Relaxed surfaces of SrGe2 (P63mc)

Miller indices refer to the conventional cell with roughly a = 4.1 Å, c = 10.5 Å. A slab's termination, or an adsorbate's site, needn't be the most stable one. Unless it was free, the lattice is the bulk crystal's, which may come from another functional.

A (10-10) slab (16 Ge and 8 Sr atoms), relaxed in r2SCAN+rVV10:
24
Lattice="4.0847 0 0 0 10.6586 0 0 0 29.5499" pbc="T T F"
Ge 0 10.458 8.244
Ge 2.042 1.083 8.816
Sr 2.042 8.191 8.805
Sr 0 3.087 9.925
Ge 0 6.236 9.984
Ge 2.042 0.017 11.21
Ge 2.042 5.444 11.262
Sr 0 8.385 12.34
Ge 0 1.073 12.36
Sr 2.042 3.124 13.565
Ge 2.042 6.405 13.647
Ge 0 0.083 14.71
Ge 0 5.412 14.84
Ge 2.042 1.076 15.903
Sr 2.042 8.453 15.985
Sr 0 3.055 17.21
Ge 0 6.402 17.19
Ge 2.042 0.115 18.288
Ge 2.042 5.346 18.339
Ge 0 0.906 19.566
Sr 0 8.416 19.625
Sr 2.042 2.861 20.745
Ge 2.042 6.412 20.734
Ge 0 5.128 21.306

A (10-12) slab (20 Ge and 10 Sr atoms), relaxed in r2SCAN+rVV10 with the first 11 atoms held:
30
Lattice="4.0847 0 0 0 12.7929 0 0 0 29.1539" pbc="T T F"
Ge 0 7.126 12.612
Ge 0 0.077 13.595
Sr 2.042 2.416 13.731
Ge 0 4.966 14.009
Ge 2.042 11.362 14.009
Sr 2.042 8.16 14.714
Ge 2.042 5.17 15.559
Ge 2.042 10.914 16.542
Sr 0 0.459 16.679
Ge 2.042 3.009 16.956
Ge 0 9.406 16.956
Ge 0 4.077 7.532
Sr 2.042 6.66 7.739
Ge 0 9.292 8.174
Ge 2.042 2.893 8.28
Sr 2.042 12.058 8.68
Ge 2.042 9.17 9.733
Ge 2.042 2.023 10.65
Sr 0 4.426 10.759
Ge 0 0.525 11.035
Ge 2.042 7.002 11.062
Sr 0 10.134 11.761
Sr 0 6.157 17.609
Ge 0 3.183 18.456
Ge 0 8.677 19.561
Sr 2.042 10.948 19.71
Ge 2.042 7.259 19.891
Ge 0 1.236 20.038
Sr 2.042 4.028 20.553
Ge 2.042 0.843 21.403

A (10-14) slab (20 Ge and 10 Sr atoms), relaxed in r2SCAN+rVV10 with the first 12 atoms held:
30
Lattice="4.0847 0 0 0 17.7151 0 0 0 25.6413" pbc="T T F"
Sr 2.042 9.75 10.847
Ge 0 14.564 11.359
Sr 0 17.666 11.556
Ge 0 3.205 11.957
Ge 0 12.063 11.957
Ge 2.042 4.765 12.068
Sr 0 6.925 12.975
Ge 2.042 11.739 13.487
Sr 2.042 14.84 13.685
Ge 2.042 0.379 14.085
Ge 2.042 9.237 14.085
Ge 0 1.94 14.196
Ge 2.042 10.46 7.606
Ge 0 0.602 8.245
Ge 0 9.223 8.172
Sr 0 12.683 8.572
Ge 2.042 17.196 9.028
Sr 2.042 2.865 9.348
Ge 2.042 5.995 9.758
Ge 2.042 14.832 9.834
Ge 0 7.487 9.928
Sr 2.042 4.095 15.024
Ge 0 8.838 15.609
Sr 0 12.01 15.802
Ge 0 15.19 16.225
Ge 0 6.293 16.266
Ge 2.042 16.642 16.372
Sr 0 1.005 17.064
Ge 2.042 5.634 17.747
Sr 2.042 8.607 17.852

A (10-13) slab (20 Ge and 10 Sr atoms), relaxed in r2SCAN+rVV10 with the first 12 atoms held:
30
Lattice="4.0847 0 0 2.0424 15.0409 0 0 0 27.1623" pbc="T T F"
Ge 2.042 5.335 11.35
Sr 4.085 0.497 11.524
Ge 4.085 3.775 11.46
Ge 2.042 12.439 11.767
Sr 4.085 7.601 11.942
Ge 2.042 10.047 12.714
Ge 4.085 2.839 13.856
Ge 2.042 1.279 13.967
Sr 4.085 13.042 14.031
Ge 4.085 9.943 14.274
Sr 2.042 5.105 14.449
Ge 4.085 7.551 15.22
Ge 4.085 0.749 8.16
Ge 4.085 7.841 8.728
Sr 2.042 3.155 8.922
Ge 2.042 6.476 9.081
Ge 4.085 14.782 9.087
Sr 2.042 10.143 9.295
Ge 4.085 12.529 10.214
Ge 2.042 0.295 16.345
Sr 2.042 10.487 16.539
Ge 2.042 13.758 16.562
Ge 2.042 7.37 16.752
Sr 4.085 2.562 16.918
Ge 2.042 5.052 17.847
Sr 4.085 7.748 18.988
Ge 4.085 11.028 19.038
Ge 2.042 12.485 19.094
Ge 4.085 4.598 19.31
Sr 4.085 14.649 19.291

A (11-26) slab (32 Ge and 16 Sr atoms), relaxed in r2SCAN+rVV10 with the first 18 atoms held:
48
Lattice="7.0749 0 0 0 16.241 0 0 0 25.7444" pbc="T T F"
Ge 1.179 5.711 11.156
Ge 2.358 13.832 11.156
Sr 1.179 0.46 11.343
Sr 2.358 8.58 11.343
Ge 0 3.496 11.721
Ge 3.537 11.616 11.721
Ge 4.717 4.17 12.496
Ge 5.896 12.291 12.496
Sr 5.896 7.039 12.683
Sr 4.717 15.16 12.683
Ge 3.537 1.955 13.061
Ge 0 10.075 13.061
Ge 1.179 2.629 13.837
Ge 2.358 10.75 13.837
Sr 2.358 5.498 14.023
Sr 1.179 13.619 14.023
Ge 0 0.414 14.402
Ge 3.537 8.534 14.402
Ge 2.359 0.695 8.316
Ge 7.06 0.694 8.294
Ge 1.178 8.815 8.316
Ge 3.552 8.814 8.294
Sr 1.186 3.691 8.549
Sr 2.351 11.811 8.549
Ge 0.049 6.696 9.062
Ge 3.489 14.816 9.062
Ge 4.737 7.164 9.737
Ge 5.875 15.284 9.737
Sr 4.703 2.016 9.907
Sr 5.909 10.137 9.907
Ge 3.534 5.023 10.375
Ge 0.004 13.144 10.375
Ge 4.643 0.996 15.181
Sr 5.853 3.801 15.235
Ge 5.969 9.116 15.181
Sr 4.76 11.922 15.235
Ge 0.008 6.878 15.786
Ge 3.529 14.999 15.786
Ge 2.324 7.569 16.586
Ge 1.213 15.689 16.586
Sr 2.275 2.437 16.677
Sr 1.262 10.558 16.677
Ge 3.603 5.391 17.092
Ge 7.01 13.511 17.092
Ge 5.997 5.548 17.743
Ge 4.615 13.669 17.743
Sr 5.746 0.217 17.889
Sr 4.866 8.337 17.889

A (20-25) slab (32 Ge and 16 Sr atoms), relaxed in r2SCAN+rVV10 with the first 20 atoms held:
48
Lattice="4.0847 0 0 2.0424 27.6995 0 0 0 27.4239" pbc="T T F"
Ge 2.042 20.959 11.557
Ge 2.042 13.846 11.784
Ge 4.085 12.302 12.035
Sr 4.085 16.156 12.168
Sr 4.085 9.043 12.395
Ge 2.042 18.662 12.715
Ge 4.085 5.98 12.918
Ge 2.042 26.566 13.145
Ge 4.085 25.022 13.396
Sr 2.042 1.177 13.53
Sr 4.085 21.763 13.756
Ge 4.085 3.683 14.077
Ge 4.085 18.7 14.279
Ge 4.085 11.587 14.506
Ge 2.042 10.043 14.757
Sr 2.042 13.897 14.891
Sr 2.042 6.784 15.118
Ge 4.085 16.403 15.438
Ge 2.042 3.721 15.64
Ge 4.085 24.307 15.867
Ge 4.085 3.596 7.542
Sr 2.042 6.092 8.027
Ge 2.042 2.478 8.351
Ge 4.085 8.666 8.755
Ge 4.085 16.18 8.897
Sr 2.042 18.675 9.345
Sr 2.042 11.321 9.549
Ge 2.042 14.927 9.511
Ge 4.085 21.283 10.066
Ge 2.042 8.322 10.282
Ge 2.042 1.067 10.412
Ge 2.042 27.26 10.611
Sr 4.085 3.483 10.843
Sr 2.042 24.01 10.902
Ge 2.042 6.025 11.373
Ge 2.042 22.849 16.022
Sr 2.042 19.534 16.444
Sr 2.042 26.498 16.36
Ge 2.042 16.392 16.977
Ge 2.042 1.673 17.081
Ge 2.042 9.111 17.263
Ge 4.085 7.684 17.519
Sr 4.085 11.388 17.66
Sr 4.085 4.393 17.809
Ge 2.042 14.115 18.22
Ge 4.085 1.189 18.438
Sr 4.085 16.729 19.193
Ge 4.085 13.767 19.701

A (11-24) slab (28 Ge and 14 Sr atoms), relaxed in r2SCAN+rVV10 with the first 18 atoms held:
42
Lattice="7.0749 0 0 0 13.4292 0 0 0 25.751" pbc="T T F"
Ge 0 4.228 10.942
Ge 0 10.942 10.942
Sr 1.179 1.177 11.177
Sr 5.896 7.892 11.177
Ge 4.717 5.043 11.567
Ge 2.358 11.758 11.567
Ge 3.537 2.985 12.563
Ge 3.537 9.7 12.563
Sr 2.358 6.65 12.798
Sr 4.717 13.364 12.798
Ge 1.179 3.801 13.188
Ge 5.896 10.516 13.188
Ge 0 1.743 14.184
Ge 0 8.458 14.184
Sr 5.896 5.407 14.419
Sr 1.179 12.122 14.419
Ge 4.717 2.559 14.809
Ge 2.358 9.273 14.809
Sr 1.166 3.812 7.91
Sr 5.909 10.527 7.91
Ge 7.025 0.748 8.054
Ge 2.342 0.782 8.137
Ge 0.05 7.462 8.054
Ge 4.733 7.496 8.137
Ge 3.594 5.561 9.308
Ge 3.481 12.275 9.308
Sr 4.69 2.442 9.469
Sr 2.385 9.157 9.469
Ge 1.197 6.266 9.939
Ge 5.878 12.981 9.939
Ge 3.577 0.54 15.868
Ge 3.498 7.254 15.868
Sr 2.302 3.944 15.987
Sr 4.773 10.658 15.987
Ge 1.175 1.171 16.482
Ge 5.9 7.885 16.482
Ge 0.024 5.93 17.484
Ge 7.051 12.645 17.484
Sr 5.863 2.6 17.703
Sr 1.212 9.314 17.703
Ge 2.385 6.29 17.918
Ge 4.69 13.005 17.918

A (20-23) slab (28 Ge and 14 Sr atoms), relaxed in r2SCAN+rVV10 with the first 14 atoms held:
42
Lattice="4.0847 0 0 2.0424 23.8127 0 0 0 26.4138" pbc="T T F"
Sr 4.085 1.678 11.171
Ge 2.042 15.887 11.658
Ge 2.042 22.628 12.38
Sr 2.042 6.975 12.49
Ge 4.085 9.539 12.45
Ge 4.085 4.637 12.644
Sr 2.042 12.796 12.754
Ge 2.042 3.192 13.242
Ge 2.042 9.934 13.964
Ge 2.042 20.657 14.033
Sr 4.085 18.093 14.074
Ge 2.042 15.756 14.228
Sr 2.042 0.102 14.338
Ge 4.085 14.31 14.825
Sr 4.085 21.559 7.61
Ge 4.085 0.437 7.727
Ge 2.042 18.977 7.731
Sr 2.042 3.245 8.068
Ge 4.085 17.882 8.603
Sr 4.085 8.739 9.2
Ge 2.042 0.45 9.291
Ge 2.042 6.3 9.302
Ge 2.042 11.549 9.299
Sr 4.085 14.329 9.481
Ge 4.085 4.966 10.049
Ge 4.085 11.505 10.832
Sr 2.042 19.716 10.889
Ge 4.085 22.294 10.868
Ge 4.085 17.316 11.067
Ge 4.085 21.028 15.503
Ge 2.042 8.163 15.726
Sr 4.085 4.98 15.766
Ge 2.042 2.775 15.987
Sr 4.085 10.938 16.108
Ge 4.085 1.436 16.495
Ge 4.085 7.784 17.081
Ge 2.042 12.904 17.365
Ge 4.085 14.296 17.448
Sr 2.042 16.522 17.362
Ge 4.085 19.38 17.399
Sr 2.042 22.168 17.488
Ge 2.042 19.268 18.857

A (10-18) slab (36 Ge and 18 Sr atoms), relaxed in r2SCAN+rVV10 with the first 30 atoms held:
54
Lattice="4.0847 0 0 0 30.2404 0 0 0 29.8925" pbc="T T F"
Ge 0 6.654 11.986
Sr 0 11.781 12.218
Sr 2.042 25.798 12.634
Ge 0 1.878 12.687
Ge 0 16.998 12.687
Ge 0 19.567 12.818
Ge 2.042 3.343 13.233
Sr 2.042 8.47 13.465
Ge 2.042 13.687 13.934
Sr 0 22.487 13.88
Ge 2.042 28.807 13.934
Ge 2.042 16.256 14.064
Ge 0 0.033 14.48
Sr 0 5.16 14.712
Sr 2.042 19.177 15.127
Ge 0 10.377 15.181
Ge 0 25.497 15.181
Ge 0 12.946 15.311
Ge 2.042 26.963 15.727
Sr 2.042 1.849 15.958
Ge 2.042 7.066 16.428
Sr 0 15.866 16.374
Ge 2.042 22.187 16.428
Ge 2.042 9.635 16.558
Ge 0 23.652 16.974
Sr 0 28.779 17.205
Sr 2.042 12.556 17.621
Ge 0 3.756 17.675
Ge 0 18.876 17.675
Ge 0 6.325 17.805
Ge 0 0.493 8.451
Ge 2.042 29.425 8.909
Ge 2.042 26.958 9.044
Sr 2.042 2.374 10.072
Ge 0 23.682 10.309
Ge 0 26.187 10.283
Ge 2.042 10.076 10.515
Ge 0 8.744 10.729
Ge 2.042 5.242 11.399
Sr 0 29.122 11.399
Ge 2.042 22.881 11.518
Ge 2.042 20.399 11.651
Ge 2.042 20.337 18.231
Sr 2.042 25.435 18.432
Sr 0 9.251 18.839
Ge 2.042 2.661 18.932
Ge 2.042 15.507 19.01
Ge 0 17.011 19.438
Sr 0 22.137 19.662
Sr 2.042 5.45 19.898
Ge 0 12.099 20.146
Ge 2.042 13.374 20.767
Sr 2.042 18.748 20.893
Sr 0 15.204 21.912
